Relaxed structures from a DFT study of a free-standing (0001) film of 2 cation layers cut from wurtzite (P63mc) AlN; bare, faces named by its polarization as cut

They can include metastable forms, forms that only their symmetry keeps from distorting, and reference structures, such as a clean host or a free molecule. Many lattices were held, and may come from another functional. Learned potentials proposed many of the starting structures, and made any amorphous part.

A film (2 Al and 2 N atoms), relaxed in r2SCAN+rVV10:
4
Lattice="3.1017 0 0 1.5508 2.6861 0 0 0 16.3" pbc="T T F"
N 1.547 0.886 7.017
Al 3.098 1.781 7.129
Al 1.547 0.886 9.171
N 3.098 1.781 9.283
